Relaxed point defects in BaAu2Zn3 (C2/m)

Each is one defect in a periodic cell, named by the atoms that it adds and removes. Nearby atoms may have rearranged, and its site needn't be the most stable one. Unless it was free, the lattice is the bulk crystal's, which may come from another functional.

One interstitial B atom (Au24BBa12Zn36), relaxed in r2SCAN with the lattice free:
73
Lattice="-16.1066 0 0.1556 11.4305 -6.6553 -7.5151 -22.8609 -0.0001 15.0302" pbc="T T T"
Ba -2.51 -6.626 -6.74
Au 3.05 -6.616 -6.063
Zn 2.337 -4.424 -4.846
Au -0.496 -4.424 -4.694
Au -8.765 -6.648 -4.648
Zn -7.404 -4.424 -4.571
Zn 4.838 -6.629 -4.083
Zn -2.963 -4.424 -3.882
Zn -1.413 -6.626 -3.337
Zn -9.57 -4.424 -3.243
Au 4.027 -4.424 -2.737
Au -3.944 -6.635 -2.649
Zn -5.377 -4.424 -2.6
Zn 1.13 -4.424 -2.579
Zn -7.141 -6.647 -2.509
Au 0.36 -6.618 -1.364
Au 0.36 -2.23 -1.364
Au -7.692 -4.424 -1.306
Ba -2.166 -4.424 -0.592
Ba -10.215 -6.636 -0.5
Ba -10.215 -2.211 -0.5
Ba -5.887 -6.636 0.648
Ba -5.887 -2.211 0.648
Ba -13.935 -4.424 0.74
Au -16.462 -6.618 1.512
Au -8.409 -4.424 1.454
Au -16.462 -2.23 1.512
Zn -18.814 -2.187 2.646
Zn -8.96 -6.647 2.657
Zn -17.231 -4.424 2.727
Zn -10.724 -4.424 2.748
Zn -8.96 -2.2 2.657
Zn -10.662 -0.065 2.701
Au -12.157 -6.635 2.797
Au -12.157 -2.212 2.797
Au -20.129 -4.424 2.884
Zn -17.177 -0.116 2.857
Zn -6.531 -4.424 3.391
Zn -14.688 -6.626 3.484
Zn -14.688 -2.222 3.484
Zn -13.138 -4.424 4.029
Zn -20.939 -6.629 4.23
Zn -20.939 -2.218 4.23
Zn -8.697 -4.424 4.718
Au -7.337 -6.648 4.796
Au -15.606 -4.424 4.842
Au -7.337 -2.2 4.796
Zn -10.355 -2.076 4.806
Zn -18.438 -4.424 4.994
Zn -16.87 -2.127 4.962
Zn -8.718 -0.005 5.017
Au -11.086 -4.424 5.572
Au -19.151 -6.616 6.211
Au -19.151 -2.231 6.211
Ba -13.591 -6.626 6.888
Ba -13.591 -2.222 6.888
Ba -21.658 -4.424 6.985
B -11.428 -4.424 7.511
Ba -17.304 -4.424 8.193
Ba -25.371 -2.222 8.29
Au -19.811 -2.232 8.967
Au -27.876 -4.424 9.606
Zn -22.092 -2.127 10.216
Zn -30.244 -0.005 10.161
Au -31.626 -2.2 10.382
Zn -28.607 -2.076 10.372
Zn -18.023 -2.218 10.948
Zn -24.274 -2.222 11.694
Zn -21.785 -0.116 12.321
Au -26.805 -2.212 12.381
Zn -30.002 -2.2 12.521
Zn -20.148 -2.187 12.532
Zn -28.3 -0.065 12.477
